Relaxed point defects in K3DySb2O6 (P-3m1)

Each is one defect in a periodic cell, named by the atoms that it adds and removes. Nearby atoms may have rearranged, and its site needn't be the most stable one. Unless it was free, the lattice is the bulk crystal's, which may come from another functional.

K in place of one O atom (Dy6K19O35Sb12, charge +3), loosely relaxed in r2SCAN:
72
Lattice="9.0652 5.2338 0 0 10.4676 0 0 0 14.1808" pbc="T T T"
Sb 2.852 1.888 1.089
Sb 6.083 7 1.277
Sb 9.012 12.106 1.406
O 4.397 11.469 1.884
O 1.522 0.965 2.141
O 2.937 3.463 2.206
O 4.619 6.16 2.237
O 6.119 8.691 2.238
O 9.041 13.867 2.232
O 1.493 6.186 2.331
O 7.518 6.182 2.29
K 0.052 3.403 2.434
K 6.084 3.628 2.426
K 2.954 8.635 2.366
O 7.76 11.2 2.606
Dy 5.735 10.599 3.199
Dy 3.099 5.247 3.542
Dy 0.046 10.47 3.497
K 3.172 12.208 4.387
K 6.032 6.838 4.625
K 0.365 7.395 4.647
O 4.643 4.227 4.814
O 1.81 9.696 4.76
O 6.086 12.145 4.845
O 3.11 7.078 4.899
O 4.791 9.491 4.868
O 7.581 14.724 4.867
O 0.052 1.828 5.015
O 1.514 4.269 5.145
K 7.931 10.17 5.1
Sb 3.207 8.801 5.784
Sb 6.097 13.859 5.784
Sb 0.842 2.937 6.342
K 3.154 5.401 7.161
K 8.949 15.502 7.177
K 5.809 10.549 7.285
Sb 9 12.19 8.345
Sb 2.918 1.773 8.365
Sb 6.004 7.002 8.354
O 1.442 0.895 9.181
O 2.916 3.49 9.182
O 7.526 11.333 9.243
O 1.409 6.121 9.256
O 4.563 6.161 9.332
O 7.482 6.161 9.258
O 5.988 8.7 9.27
O 4.379 11.407 9.276
O 8.982 13.863 9.308
K 5.997 3.521 9.599
K 2.953 8.702 9.599
K 8.973 8.752 9.683
Dy 8.987 5.23 10.656
Dy 2.965 5.262 10.656
Dy 6.001 10.464 10.662
K 2.953 1.764 11.678
K 5.99 6.98 11.69
K 9.009 12.217 11.699
O 1.414 4.336 11.993
O 4.504 4.312 11.977
O 7.426 4.353 11.975
O 9.031 7.042 11.979
O 2.944 7.054 11.974
O 1.517 9.596 11.963
O 4.427 9.574 11.973
O 7.564 9.568 11.975
O 5.994 12.276 11.968
Sb 5.974 3.493 12.92
Sb 2.96 8.741 12.915
Sb 9.024 8.721 12.934
K 6.028 10.439 14.022
K 2.994 5.297 14.141
K 9.004 15.662 14.124

K in place of one O atom (Dy6K19O35Sb12, charge -1), loosely relaxed in r2SCAN:
72
Lattice="9.0652 5.2338 0 0 10.4676 0 0 0 14.1808" pbc="T T T"
Sb 2.847 1.895 1.066
Sb 6.025 7.087 1.276
Sb 8.975 12.201 1.314
O 4.373 11.447 1.849
O 1.513 0.97 2.098
O 2.985 3.484 2.141
O 1.455 6.206 2.178
O 4.568 6.218 2.193
O 7.47 6.164 2.16
O 9.019 13.924 2.19
O 6.113 8.738 2.326
K 2.891 8.673 2.44
O 7.643 11.305 2.435
K 0.101 3.454 2.454
K 6.045 3.702 2.47
Dy 5.678 10.684 3.252
Dy 2.951 5.245 3.608
Dy 9.054 5.393 3.575
K 3.004 1.835 4.597
K 5.999 6.886 4.647
K 0.211 7.371 4.613
O 8.953 7.233 4.73
O 1.372 4.35 4.815
O 4.639 4.322 4.787
O 3.023 7.146 4.812
O 1.683 9.672 4.77
O 6.08 12.217 4.833
O 7.505 14.796 4.826
O 4.653 9.575 4.865
K 7.872 9.973 4.928
Sb 3.105 8.822 5.828
Sb 6.055 13.923 5.823
Sb 0.635 3.033 6.415
K 3.051 5.286 7.119
K 9.013 15.569 7.152
K 5.858 10.529 7.304
Sb 0 6.921 8.332
Sb 6.048 6.94 8.337
Sb 3.047 12.166 8.278
O 2.976 3.36 9.346
O 4.612 6.079 9.347
O 5.99 8.625 9.31
O 1.58 11.336 9.31
O 7.595 11.335 9.302
O 9.062 13.834 9.332
O 7.462 6.082 9.359
O 1.462 6.157 9.357
O 4.473 11.353 9.442
K 3.02 8.715 9.586
K 9.055 8.691 9.604
K 6.02 13.915 9.592
Dy 3.018 5.172 10.609
Dy 0.018 10.444 10.605
Dy 6.032 10.434 10.653
K 3.004 12.184 11.604
K 6.03 6.928 11.666
K 0.006 6.957 11.671
O 0.03 1.766 12.014
O 1.451 4.344 12.042
O 4.575 4.276 12.018
O 3.045 7.006 12.008
O 1.56 9.523 12.005
O 7.603 9.503 12.015
O 6.103 12.228 12.046
O 7.502 14.786 12.019
O 4.497 9.538 12.065
Sb 0.01 3.449 12.957
Sb 3.013 8.684 12.958
Sb 6.05 13.931 12.96
K 6.097 10.422 14.07
K 3.031 5.291 14.166
K 9.023 15.664 14.153

K in place of one O atom (Dy6K19O35Sb12, charge +2, atomic moments summing to 0.6 μB), loosely relaxed in r2SCAN:
72
Lattice="9.0652 5.2338 0 0 10.4676 0 0 0 14.1808" pbc="T T T"
Sb 2.824 1.904 1.102
Sb 6.024 7.016 1.271
Sb 8.995 12.16 1.366
O 4.352 11.442 1.878
O 1.487 0.993 2.15
O 2.953 3.474 2.217
O 7.464 6.147 2.223
O 4.574 6.18 2.246
O 9.043 13.9 2.229
O 1.464 6.195 2.277
O 6.1 8.697 2.258
K 6.042 3.64 2.44
K 2.922 8.675 2.388
K 0.018 3.454 2.458
O 7.7 11.262 2.526
Dy 5.713 10.621 3.196
Dy 9.051 5.298 3.51
Dy 3.023 5.263 3.565
K 3.161 12.212 4.443
K 6 6.861 4.622
K 0.318 7.397 4.612
O 4.601 4.268 4.846
O 8.858 7.178 4.843
O 1.736 9.732 4.807
O 6.048 12.19 4.817
O 3.056 7.117 4.888
O 4.714 9.547 4.858
O 7.54 14.749 4.866
O 1.367 4.382 5.007
K 7.838 10.211 5.15
Sb 3.155 8.827 5.798
Sb 6.065 13.885 5.795
Sb 0.732 2.965 6.2
K 3.114 5.325 7.147
K 9.01 15.549 7.163
K 5.786 10.536 7.35
Sb 6.037 6.98 8.35
Sb 9.031 12.167 8.343
Sb 3.049 12.174 8.361
O 1.524 0.883 9.211
O 2.972 3.431 9.222
O 1.441 6.107 9.264
O 4.589 6.124 9.304
O 7.508 6.133 9.267
O 6.015 8.664 9.3
O 7.562 11.328 9.271
O 9.033 13.856 9.279
O 4.442 11.367 9.441
K 3 8.694 9.611
K 9.046 8.704 9.642
K 6.032 13.949 9.604
Dy 3.007 5.208 10.631
Dy 9.057 15.689 10.627
Dy 6.04 10.439 10.696
K 3.001 1.737 11.671
K 6.031 6.956 11.683
K 9.057 12.199 11.69
O 0.01 1.779 11.984
O 1.459 4.317 11.997
O 4.563 4.295 11.974
O 7.483 4.33 11.965
O 2.995 7.02 11.968
O 4.488 9.528 12.039
O 7.614 9.537 12.007
O 1.56 9.56 11.964
O 6.07 12.25 12.027
Sb 0.013 3.456 12.941
Sb 6.035 3.49 12.932
Sb 2.991 8.696 12.93
K 3.014 5.285 14.139
K 6.075 10.426 14.054
K 9.016 15.657 14.122

K in place of one Sb atom (Dy6K19O36Sb11, charge -2), relaxed in r2SCAN:
72
Lattice="9.0652 5.2338 0 0 10.4676 0 0 0 14.1808" pbc="T T T"
K 0.001 0.059 0.038
K 2.971 5.202 0.037
K 6.094 10.438 0.039
Sb 2.952 1.783 1.198
Sb 0.001 6.899 1.198
Sb 6.111 7.018 1.199
O 4.576 6.13 1.921
O 0.007 8.672 1.922
O 4.487 11.362 1.922
O 3.072 3.428 2.201
O 7.478 6.091 2.198
O 1.484 6.173 2.198
O 5.998 8.663 2.204
O 1.585 11.33 2.203
O 7.582 11.413 2.202
K 6.043 3.489 2.474
K 3.021 8.723 2.475
K 9.062 8.724 3.083
Dy 3.076 5.264 3.578
Dy 5.988 10.501 3.579
Dy 9.063 15.639 3.578
K 2.809 1.863 4.593
K 0.004 6.734 4.592
K 6.254 7.104 4.593
O 3.366 7.105 4.849
O 5.685 12.341 4.85
O 7.621 14.457 4.848
O 4.82 4.608 4.855
O 1.445 9.234 4.856
O 4.249 9.832 4.851
O 1.747 4.494 4.962
O 9.057 6.707 4.963
O 7.32 9.738 4.964
Sb 6.044 3.489 5.806
Sb 3.022 8.722 5.808
K -0.001 3.49 6.426
K 3.149 5.307 6.986
K -0.001 10.321 6.987
K 5.918 10.541 6.986
Sb 3.019 1.746 8.329
Sb 0.001 6.972 8.329
Sb 6.049 6.981 8.329
O 1.549 0.92 9.282
O 2.999 3.433 9.281
O 1.454 6.11 9.276
O 4.616 6.151 9.333
O 7.523 6.155 9.277
O 0.002 8.629 9.333
O 6.072 8.667 9.281
O 7.618 11.344 9.283
O 4.455 11.386 9.33
K 6.044 3.489 9.572
K 3.023 8.722 9.572
K 0 3.489 9.676
Dy 3.023 5.234 10.628
Dy 0.001 10.467 10.628
Dy 6.044 10.467 10.628
K 3.019 1.747 11.69
K 0.001 6.973 11.689
K 6.049 6.98 11.689
O 0 1.82 11.955
O 1.444 4.324 11.954
O 4.58 4.309 11.955
O 7.484 4.346 11.951
O 3 7.047 11.952
O 4.483 9.543 11.951
O 1.58 9.58 11.955
O 7.619 9.557 11.961
O 6.064 12.281 11.952
Sb 6.044 3.489 12.925
Sb 3.022 8.723 12.925
Sb 0.002 3.488 12.951

K in place of one Sb atom (Dy6K19O36Sb11, charge -1, atomic moments summing to 0.8 μB), loosely relaxed in r2SCAN:
72
Lattice="9.0652 5.2338 0 0 10.4676 0 0 0 14.1808" pbc="T T T"
K 0.002 0.034 0.014
K 2.991 5.215 0.013
K 6.074 10.45 0.013
Sb 2.971 1.773 1.201
Sb 0 6.919 1.2
Sb 6.093 7.009 1.203
O 4.579 6.139 2.007
O 0.008 8.663 2.007
O 4.481 11.365 2.004
O 3.055 3.426 2.196
O 7.486 6.102 2.186
O 1.473 6.154 2.188
O 6.022 8.663 2.198
O 1.577 11.349 2.197
O 7.592 11.399 2.197
K 6.044 3.491 2.477
K 3.021 8.722 2.477
K 9.053 8.716 2.956
Dy 3.069 5.259 3.532
Dy 0.002 10.415 3.539
Dy 5.997 10.5 3.536
K 2.868 1.824 4.589
K 0.001 6.805 4.587
K 6.211 7.076 4.59
O 0 1.555 4.94
O 1.663 4.446 4.94
O 4.722 4.509 4.86
O 3.224 7.065 4.862
O 1.493 9.365 4.86
O 4.353 9.722 4.862
O 7.393 9.71 4.948
O 5.819 12.313 4.859
O 7.58 14.597 4.863
Sb 6.041 3.493 5.814
Sb 3.024 8.718 5.816
K 9.045 8.713 6.535
K 3.11 5.282 7.016
K 0.006 10.363 7.01
K 5.956 10.526 7.011
Sb 3.022 1.745 8.325
Sb 0.001 6.976 8.327
Sb 6.047 6.98 8.325
O 1.545 0.923 9.268
O 2.995 3.435 9.267
O 1.453 6.107 9.264
O 4.608 6.147 9.315
O 7.527 6.158 9.262
O 0.001 8.639 9.315
O 6.075 8.67 9.267
O 7.617 11.339 9.269
O 4.463 11.381 9.312
K 6.044 3.489 9.574
K 3.022 8.723 9.574
K 0 3.489 9.709
Dy 0.001 0.002 10.627
Dy 3.021 5.233 10.628
Dy 6.045 10.467 10.628
K 3.02 1.746 11.686
K 0.001 6.976 11.686
K 6.046 6.98 11.686
O -0.001 1.819 11.969
O 1.446 4.326 11.968
O 4.579 4.313 11.955
O 7.488 4.346 11.951
O 3.003 7.044 11.952
O 4.484 9.548 11.952
O 1.576 9.579 11.954
O 7.616 9.559 11.974
O 6.061 12.277 11.953
Sb 6.044 3.489 12.917
Sb 3.022 8.723 12.918
Sb 0.001 3.489 12.961

Dy in place of one O atom (Dy7K18O35Sb12, charge +1, atomic moments summing to 1.1 μB), loosely relaxed in r2SCAN:
72
Lattice="9.0652 5.2338 0 0 10.4676 0 0 0 14.1808" pbc="T T T"
Sb 2.993 1.942 1.183
Sb 6.088 7.139 1.178
Sb 8.95 12.053 1.453
O 8.907 13.898 2.045
O 4.696 6.221 2.147
O 7.566 6.281 2.081
O 1.667 6.442 2.058
O 1.648 11.384 2.11
O 4.59 11.692 2.08
O 2.853 3.554 2.234
O 6.079 8.826 2.186
K 3.096 8.836 2.329
K 6.055 3.764 2.384
K 0.058 3.432 2.565
O 8.044 11.182 3.031
Dy 0.004 0.141 3.427
Dy 5.859 10.652 3.391
Dy 3.093 5.392 3.515
K 0.705 7.771 4.309
K 6.062 6.996 4.552
K 2.718 2.03 4.692
O 8.953 7.042 4.735
O 7.567 14.782 4.746
O 4.635 4.139 4.755
O 1.356 5.084 4.831
O 3.295 7.293 4.756
O 1.849 9.888 4.789
O 4.729 9.731 4.921
O 6.482 12.117 5.109
Dy 8.506 10.842 5.306
Sb 3.216 8.925 5.805
Sb 6.16 13.956 5.793
Sb 8.677 8.147 6.4
K 2.954 5.126 7.111
K 0.045 10.241 7.126
K 5.871 10.401 7.335
Sb 5.98 6.861 8.335
Sb 8.955 12 8.333
Sb 2.941 12.096 8.361
O 9.028 13.739 9.194
O 2.947 3.306 9.319
O 7.379 5.937 9.3
O 1.38 5.992 9.274
O 4.482 6.044 9.274
O 5.999 8.528 9.335
O 1.503 11.219 9.305
O 4.381 11.247 9.354
O 7.483 11.346 9.399
K 2.935 8.584 9.58
K 5.962 13.843 9.591
K 9.019 8.597 9.675
Dy 2.956 5.122 10.626
Dy 8.985 15.563 10.594
Dy 5.96 10.349 10.67
K 5.976 6.861 11.648
K 2.942 12.102 11.668
K 8.989 12.093 11.679
O 1.402 4.23 12.025
O 4.545 4.285 11.983
O 2.934 6.944 11.966
O 8.98 6.932 11.958
O 1.484 9.455 11.968
O 4.412 9.459 12.026
O 7.546 9.486 12.043
O 5.912 12.172 12.024
O 7.469 14.635 11.982
Sb 2.93 8.616 12.925
Sb 5.974 13.873 12.935
Sb 9.007 8.598 12.951
K 5.958 10.425 14.038
K 3.003 5.255 14.114
K 9.034 15.637 14.082

Dy in place of one O atom (Dy7K18O35Sb12, charge +3), loosely relaxed in r2SCAN:
72
Lattice="9.0652 5.2338 0 0 10.4676 0 0 0 14.1808" pbc="T T T"
Sb 2.902 1.938 1.151
Sb 6.02 7.012 1.217
Sb 8.903 12.009 1.562
O 1.582 11.32 2.05
O 4.486 11.637 2.025
O 6.03 8.758 2.121
O 7.499 6.219 2.184
O 8.914 13.825 2.2
O 2.797 3.483 2.315
O 4.617 6.165 2.26
O 1.557 6.313 2.256
K 2.968 8.722 2.28
K 0.002 3.371 2.412
K 6.025 3.697 2.412
O 7.941 11.086 3.14
Dy 5.723 10.547 3.264
Dy 0.018 0.093 3.43
Dy 3.083 5.303 3.564
K 0.673 7.69 4.526
K 2.988 1.823 4.601
K 6.125 6.952 4.619
O 0.038 1.874 4.685
O 1.923 9.789 4.739
O 4.614 4.151 4.795
O 7.587 14.743 4.837
O 3.189 7.127 4.909
O 4.853 9.518 4.901
O 1.041 4.765 5.078
O 6.275 12.105 5.1
Dy 8.131 10.885 5.287
Sb 3.265 8.849 5.815
Sb 6.115 13.963 5.844
Sb 0.262 3.145 6.143
K 0.04 10.39 7.139
K 3.072 5.191 7.157
K 5.769 10.382 7.394
Sb 5.995 6.931 8.336
Sb 9.002 12.13 8.311
Sb 3.007 12.151 8.347
O 1.421 6.061 9.181
O 7.493 6.086 9.207
O 1.516 11.309 9.24
O 7.535 11.285 9.216
O 9.02 13.839 9.168
O 2.965 3.377 9.269
O 4.558 6.05 9.278
O 5.98 8.589 9.334
O 4.413 11.318 9.394
K 9.029 8.645 9.632
K 2.968 8.668 9.593
K 5.974 13.915 9.593
Dy 2.981 5.163 10.62
Dy 9.021 15.663 10.595
Dy 5.991 10.403 10.676
K 5.995 6.915 11.651
K 2.967 12.17 11.652
K 9.01 12.153 11.654
O 2.95 6.984 11.941
O 1.495 9.5 11.943
O 7.456 14.75 11.929
O 1.404 4.307 11.99
O 4.526 4.284 11.987
O 9.024 6.985 11.957
O 4.431 9.51 12.006
O 7.567 9.524 12.015
O 6.024 12.226 11.994
Sb 2.944 8.659 12.893
Sb 9.032 8.657 12.929
Sb 6.009 13.928 12.908
K 5.957 10.436 13.991
K 2.981 5.265 14.096
K 9.009 15.629 14.063

Dy in place of one O atom (Dy7K18O35Sb12, charge +5), loosely relaxed in r2SCAN:
72
Lattice="9.0652 5.2338 0 0 10.4676 0 0 0 14.1808" pbc="T T T"
Sb 6.266 6.744 1.032
Sb 2.933 1.903 1.093
Sb 8.923 11.895 1.702
O 5.988 8.538 1.757
O 4.535 11.597 1.909
O 4.765 5.978 1.991
O 1.652 11.28 2.046
K 2.876 8.527 2.106
O 2.89 3.418 2.303
O 7.652 6.154 2.269
O 9.04 13.689 2.385
K 0.162 3.302 2.506
O 1.513 6.098 2.471
K 6.174 13.951 2.475
Dy 5.705 10.217 2.881
O 7.777 10.947 3.175
Dy 3.368 5.264 3.378
Dy 0.186 10.429 3.438
K 6.309 6.746 4.534
O 2.423 9.687 4.537
K 3.274 12.272 4.491
O 4.732 4.202 4.765
O 3.542 7.084 4.771
K 0.805 7.455 4.83
O 0.338 1.769 4.852
O 5.623 9.429 4.936
O 7.722 14.781 4.9
Dy 7.554 10.611 5.305
O 6.275 12.262 5.312
O 0.547 4.582 5.535
Sb 3.705 8.78 5.664
Sb 6.195 3.653 5.924
Sb 0.436 2.849 6.408
K 3.005 5.36 7.136
K 8.967 15.496 7.268
K 5.591 10.641 7.521
Sb 5.946 7.051 8.331
Sb 8.887 12.217 8.337
Sb 2.804 1.839 8.398
O 1.365 0.88 9.179
O 2.679 3.565 9.166
O 4.496 6.125 9.209
O 1.362 6.224 9.185
O 7.434 6.243 9.24
O 7.464 11.27 9.216
O 5.806 8.725 9.281
O 8.809 13.881 9.3
O 4.272 11.574 9.39
K 5.912 3.581 9.621
K 2.862 8.727 9.579
K 8.884 8.783 9.711
Dy 2.883 5.296 10.614
Dy 8.896 5.265 10.665
Dy 5.923 10.495 10.686
K 5.904 7.001 11.623
K 2.86 1.809 11.689
K 8.929 12.25 11.672
O 4.424 4.322 11.926
O 2.942 7.072 11.932
O 1.425 9.559 11.898
O 1.311 4.424 11.98
O 7.349 4.423 12.002
O 9.016 7.061 12.003
O 7.466 9.544 11.973
O 4.332 9.645 11.965
O 5.99 12.321 11.951
Sb 5.894 3.534 12.905
Sb 2.881 8.754 12.862
Sb 8.957 8.752 12.934
K 5.936 10.512 13.885
K 2.926 5.262 14.029
K 0 10.389 14.055

Dy in place of one O atom (Dy7K18O35Sb12, charge -1, atomic moments summing to 1.1 μB), loosely relaxed in r2SCAN:
72
Lattice="9.0652 5.2338 0 0 10.4676 0 0 0 14.1808" pbc="T T T"
Sb 9.042 12.347 1.07
Sb 2.954 1.927 1.162
Sb 6.086 7.257 1.176
O 7.436 6.197 2.045
O 4.569 6.396 1.979
O 0.095 8.835 1.954
O 3.058 3.606 2.105
O 1.413 6.265 2.055
O 4.409 11.506 2.073
O 7.525 11.66 2.065
O 1.494 1.14 2.152
K 5.997 3.753 2.278
O 6.165 8.829 2.33
K 3.011 8.952 2.415
K 0.027 3.732 2.645
Dy 8.99 5.379 3.423
Dy 3.086 5.456 3.429
Dy 5.977 10.718 3.458
K 0.161 7.44 4.2
K 2.722 2.043 4.565
K 6.001 7.011 4.58
O 8.806 7.202 4.643
O 7.505 14.705 4.641
O 4.63 4.561 4.733
O 3.138 7.33 4.693
O 1.632 4.613 4.756
O 1.546 9.767 4.771
O 4.458 9.898 4.872
O 7.495 10.648 4.977
Sb 5.951 13.722 5.431
Sb 3.006 8.942 5.755
Dy 0.109 5.064 6.011
Sb 8.847 7.493 6.609
K 8.785 14.906 7.036
K 3.334 5.148 7.067
K 5.905 10.451 7.217
Sb 6.012 6.909 8.382
Sb 2.951 12.129 8.381
Sb 8.977 12.008 8.495
O 3.066 3.346 9.346
O 1.497 0.891 9.394
O 7.346 5.931 9.385
O 1.398 5.958 9.408
O 4.485 6.174 9.355
O 0.066 8.51 9.376
O 6.121 8.588 9.361
O 4.359 11.197 9.354
K 2.938 8.631 9.598
O 7.44 11.493 9.561
K 5.969 13.879 9.595
K 9.04 8.663 9.747
Dy 9.006 15.618 10.632
Dy 2.997 5.162 10.676
Dy 5.958 10.395 10.717
K 5.985 6.928 11.698
K 2.953 12.147 11.701
K 9.026 12.158 11.734
O 4.608 4.401 12.029
O 2.876 7.003 12.006
O 8.91 7.008 11.995
O 1.551 9.605 12.022
O 7.517 14.634 12.021
O 1.459 4.205 12.059
O 4.464 9.43 12.073
O 7.598 9.609 12.089
O 5.814 12.224 12.061
Sb 2.942 8.672 12.981
Sb 9.02 8.666 13.003
Sb 5.997 13.917 12.97
K 2.986 5.298 14.14
K 9.038 5.322 14.111
K 6.001 10.529 14.176

Dy in place of one O atom (Dy7K18O35Sb12, charge +2, atomic moments summing to 0.7 μB), loosely relaxed in r2SCAN:
72
Lattice="9.0652 5.2338 0 0 10.4676 0 0 0 14.1808" pbc="T T T"
Sb 2.951 1.938 1.186
Sb 6.02 7.035 1.211
Sb 8.938 12.09 1.461
O 7.527 6.252 2.133
O 6.026 8.762 2.14
O 1.626 11.341 2.095
O 4.535 11.638 2.058
O 8.973 13.92 2.085
O 1.586 6.341 2.171
O 2.829 3.508 2.309
O 4.642 6.168 2.264
K 3.02 8.793 2.316
K 6.054 3.701 2.436
K 0.005 3.462 2.473
O 7.937 11.265 3.011
Dy 5.793 10.545 3.335
Dy 0.011 0.161 3.449
Dy 3.072 5.328 3.563
K 0.715 7.725 4.337
K 3.018 1.816 4.62
K 6.134 7.066 4.616
O 9.034 7.154 4.707
O 4.589 4.182 4.815
O 1.81 9.843 4.849
O 7.554 14.779 4.775
O 3.178 7.18 4.884
O 4.675 9.63 4.888
O 1.094 4.809 4.992
O 6.26 12.145 5.118
Dy 8.185 10.999 5.255
Sb 6.117 3.537 5.833
Sb 3.185 8.875 5.854
Sb 0.308 3.241 6.135
K 0.031 10.398 7.108
K 3.042 5.185 7.153
K 5.856 10.33 7.367
Sb 5.988 6.896 8.339
Sb 8.969 12.036 8.329
Sb 3.009 12.106 8.34
O 9.041 13.788 9.132
O 1.404 6.016 9.238
O 7.463 6.018 9.217
O 1.506 11.285 9.241
O 2.999 3.328 9.282
O 4.536 6.037 9.279
O 6.004 8.545 9.354
O 4.402 11.24 9.386
O 7.507 11.322 9.36
K 2.946 8.608 9.59
K 9.025 8.597 9.617
K 5.981 13.853 9.596
Dy 2.972 5.122 10.624
Dy 9.015 15.597 10.573
Dy 5.975 10.363 10.694
K 5.99 6.872 11.659
K 2.962 12.121 11.651
K 9 12.102 11.67
O 9.003 6.941 11.934
O 1.495 9.46 11.929
O 7.465 14.675 11.927
O 1.407 4.245 11.991
O 4.538 4.276 11.994
O 2.944 6.942 11.96
O 4.424 9.46 12.042
O 7.557 9.485 12.044
O 5.957 12.185 12.032
Sb 2.925 8.617 12.911
Sb 9.028 8.602 12.93
Sb 6.002 13.897 12.923
K 5.963 10.415 14.03
K 2.981 5.24 14.113
K 9.027 15.639 14.068

Dy in place of one O atom (Dy7K18O35Sb12, charge +4, atomic moments summing to 0.6 μB), loosely relaxed in r2SCAN:
72
Lattice="9.0652 5.2338 0 0 10.4676 0 0 0 14.1808" pbc="T T T"
Sb 2.894 1.931 1.113
Sb 6.158 6.694 1.062
O 5.91 8.513 1.738
Sb 8.89 11.948 1.652
O 4.496 11.61 1.907
O 1.61 11.261 2
O 4.689 5.947 2.086
K 2.839 8.536 2.138
O 7.587 6.154 2.265
O 2.833 3.401 2.378
O 1.493 6.135 2.378
O 8.993 13.719 2.394
K 0.101 3.333 2.453
K 6.128 13.962 2.54
Dy 5.663 10.212 2.851
O 7.716 10.963 3.08
Dy 3.241 5.257 3.471
Dy 0.153 10.487 3.457
K 6.267 6.789 4.573
O 2.315 9.719 4.569
K 3.245 12.273 4.569
O 0.267 1.851 4.773
O 4.705 4.206 4.825
O 3.474 7.13 4.776
K 0.724 7.532 4.827
O 5.512 9.49 4.899
O 7.7 14.858 4.936
O 0.679 4.771 5.173
Dy 7.602 10.617 5.232
O 6.396 12.306 5.348
Sb 3.64 8.827 5.672
Sb 6.203 3.688 5.972
Sb 0.435 3.103 6.227
K 3.051 5.309 7.17
K 9.055 15.645 7.234
K 5.679 10.604 7.526
Sb 5.946 7.016 8.331
Sb 8.92 12.184 8.334
Sb 2.913 1.773 8.38
O 1.448 0.882 9.243
O 2.79 3.492 9.212
O 1.394 6.196 9.196
O 7.454 6.23 9.24
O 8.865 13.891 9.219
O 4.523 6.088 9.256
O 5.83 8.686 9.302
O 7.508 11.282 9.277
O 4.348 11.502 9.447
K 5.931 3.537 9.634
K 2.896 8.714 9.59
K 8.929 8.728 9.675
Dy 2.916 5.241 10.617
Dy 8.938 5.25 10.629
Dy 5.935 10.467 10.693
K 5.931 6.972 11.625
K 2.881 1.773 11.673
K 8.953 12.214 11.659
O 2.972 7.032 11.948
O 1.421 9.498 11.909
O 4.443 4.278 11.967
O 1.322 4.398 11.986
O 7.367 4.4 11.973
O 9.043 7.023 12.005
O 7.48 9.495 11.991
O 4.344 9.616 12.001
O 6.045 12.287 11.994
Sb 5.939 3.512 12.922
Sb 2.887 8.714 12.878
Sb 8.977 8.713 12.937
K 5.956 10.481 13.893
K 2.92 5.249 14.049
K 9.032 15.609 14.051

Dy in place of one O atom (Dy7K18O35Sb12, charge -2, atomic moments summing to 0.5 μB), loosely relaxed in r2SCAN:
72
Lattice="9.0652 5.2338 0 0 10.4676 0 0 0 14.1808" pbc="T T T"
Sb 9.047 12.342 1.052
Sb 2.961 1.931 1.161
Sb 6.098 7.286 1.186
O 4.601 6.353 1.941
O 0.068 8.831 1.933
O 7.47 6.212 1.995
O 1.466 6.306 1.999
O 4.433 11.483 2.011
O 1.519 1.114 2.149
O 3.079 3.594 2.134
O 7.562 11.601 2.059
K 6.017 3.794 2.259
O 6.161 8.815 2.393
K 2.995 8.964 2.41
K 0.019 3.719 2.643
Dy 8.984 5.396 3.437
Dy 3.108 5.48 3.421
Dy 5.96 10.738 3.471
K 0.175 7.427 4.181
K 2.621 2.08 4.626
O 8.83 7.188 4.637
O 7.474 14.69 4.596
O 1.554 4.727 4.671
K 6.057 7.016 4.672
O 3.206 7.356 4.656
O 1.526 9.731 4.749
O 4.605 4.572 4.762
O 4.418 9.96 4.861
O 7.443 10.779 5.013
Sb 5.927 13.689 5.388
Sb 2.999 8.945 5.745
Dy 0.072 5.075 6.006
Sb 8.876 7.514 6.667
K 8.732 14.889 7.001
K 3.317 5.13 7.089
K 5.893 10.426 7.241
Sb 5.994 6.907 8.359
Sb 2.955 12.122 8.37
Sb 8.99 12.006 8.484
O 3.056 3.349 9.34
O 7.327 5.922 9.382
O 4.487 6.153 9.408
O 0.042 8.519 9.351
O 6.094 8.573 9.386
O 4.378 11.22 9.4
O 1.541 11.341 9.442
O 1.386 5.993 9.469
K 2.947 8.623 9.598
O 7.453 11.489 9.562
K 5.955 13.87 9.584
K 9.037 8.649 9.722
Dy 9.001 15.624 10.604
Dy 3.003 5.15 10.677
Dy 5.96 10.386 10.709
K 5.977 6.919 11.679
K 2.972 12.135 11.688
K 9.025 12.165 11.729
O 4.607 4.372 12.043
O 2.904 6.989 12.04
O 8.903 6.996 11.991
O 1.534 9.564 12.015
O 7.523 14.634 12.022
O 1.465 4.183 12.071
O 4.458 9.445 12.092
O 7.606 9.605 12.095
O 5.845 12.211 12.082
Sb 2.938 8.669 12.992
Sb 9.02 8.65 13.003
Sb 6.012 13.909 12.978
K 2.999 5.275 14.141
K 9.051 5.316 14.102
K 6.019 10.517 14.172
